Relaxed crystal structures

Ag5AsS4Br2 (Amm2), relaxed in r2SCAN+rVV10:
{"group": "Amm2", "cell": {"a": 7.591, "b": 11.413, "c": 6.255}, "sites": [["Ag", "2a", 0, 0, 0], ["Ag", "8f", 0.2855, 0.1943, 0.4292], ["As", "2b", 0.5, 0, 0.0285], ["S", "4c", 0.2655, 0, 0.2358], ["S", "4e", 0.5, 0.153, 0.8136], ["Br", "4d", 0, 0.1676, 0.6869]]}

AgHgSBr (Pmma), relaxed in r2SCAN+rVV10:
{"group": "Pmma", "cell": {"a": 9.211, "b": 4.71, "c": 9.611}, "sites": [["Hg", "2a", 0, 0, 0], ["Hg", "2e", 0.25, 0, 0.2723], ["S", "4i", -0.0079, 0, 0.2479], ["Ag", "4j", 0.9136, 0.5, 0.2898], ["Br", "2f", 0.25, 0.5, 0.9891], ["Br", "2f", 0.25, 0.5, 0.4742]]}

AgBiOS (P4/nmm), relaxed in r2SCAN+rVV10:
{"group": "P4/nmm", "origin": 2, "cell": {"a": 3.926, "c": 9.117}, "sites": [["Bi", "2c", 0.25, 0.25, 0.1364], ["Ag", "2b", 0.75, 0.25, 0.5], ["O", "2a", 0.75, 0.25, 0], ["S", "2c", 0.25, 0.25, 0.6993]]}

AgAuS (Fddd), relaxed in r2SCAN+rVV10:
{"group": "Fddd", "origin": 2, "cell": {"a": 9.924, "b": 8.795, "c": 11.25}, "sites": [["Au", "16c", 0, 0, 0], ["S", "16f", 0.125, 0.8429, 0.125], ["Ag", "16g", 0.125, 0.125, 0.7927]]}

AgPbSF (P4/nmm), relaxed in r2SCAN+rVV10:
{"group": "P4/nmm", "origin": 2, "cell": {"a": 4.034, "c": 9.158}, "sites": [["Pb", "2c", 0.25, 0.25, 0.1643], ["Ag", "2b", 0.75, 0.25, 0.5], ["F", "2a", 0.75, 0.25, 0], ["S", "2c", 0.25, 0.25, 0.6928]]}

TlAgS (Pnma), relaxed in r2SCAN+rVV10:
{"group": "Pnma", "cell": {"a": 8.238, "b": 4.463, "c": 7.247}, "sites": [["Tl", "4c", 0.0025, 0.25, 0.6824], ["Ag", "4c", 0.1815, 0.25, 0.0846], ["S", "4c", 0.3212, 0.25, 0.399]]}

TlAg2AuS2 (C2/m), relaxed in r2SCAN+rVV10:
{"group": "C2/m", "cell": {"a": 15.45, "b": 4.468, "c": 8.703, "beta": 115.45}, "sites": [["Tl", "4i", 0.8526, 0, 0.4773], ["Ag", "4i", 0.6108, 0, 0.1086], ["Ag", "4i", 0.9456, 0, 0.1182], ["Au", "4i", 0.3475, 0, 0.213], ["S", "4i", 0.5105, 0, 0.2855], ["S", "4i", 0.1943, 0, 0.1969]]}

SrAgSF (P4bm), relaxed in r2SCAN+rVV10:
{"group": "P4bm", "cell": {"a": 5.689, "c": 9.207}, "sites": [["Ag", "4c", 0.1958, 0.6958, 0], ["Sr", "2a", 0, 0, 0.3504], ["Sr", "2b", 0.5, 0, 0.6587], ["S", "2a", 0, 0, 0.8159], ["S", "2b", 0.5, 0, 0.2114], ["F", "4c", 0.2496, 0.7496, 0.5086]]}

AgPbSF (P4bm), relaxed in r2SCAN+rVV10:
{"group": "P4bm", "cell": {"a": 5.671, "c": 9.352}, "sites": [["Ag", "4c", 0.1896, 0.6896, 0], ["Pb", "2a", 0, 0, 0.3397], ["Pb", "2b", 0.5, 0, 0.6647], ["S", "2a", 0, 0, 0.8227], ["S", "2b", 0.5, 0, 0.2142], ["F", "4c", 0.2493, 0.7493, 0.5116]]}

AgPbSF (Cmme), relaxed in r2SCAN+rVV10:
{"group": "Cmme", "cell": {"a": 5.724, "b": 5.758, "c": 9.424}, "sites": [["F", "4a", 0.25, 0, 0], ["Pb", "4g", 0, 0.25, 0.1587], ["S", "4g", 0, 0.25, 0.7062], ["Ag", "4d", 0, 0, 0.5]]}

AgPbSF (P63mc), relaxed in r2SCAN+rVV10:
{"group": "P6_3mc", "cell": {"a": 4.249, "c": 10.77}, "sites": [["Ag", "2a", 0, 0, 0], ["S", "2b", "1/3", "2/3", 0.05], ["Pb", "2b", "1/3", "2/3", 0.716], ["F", "2a", 0, 0, 0.2767]]}
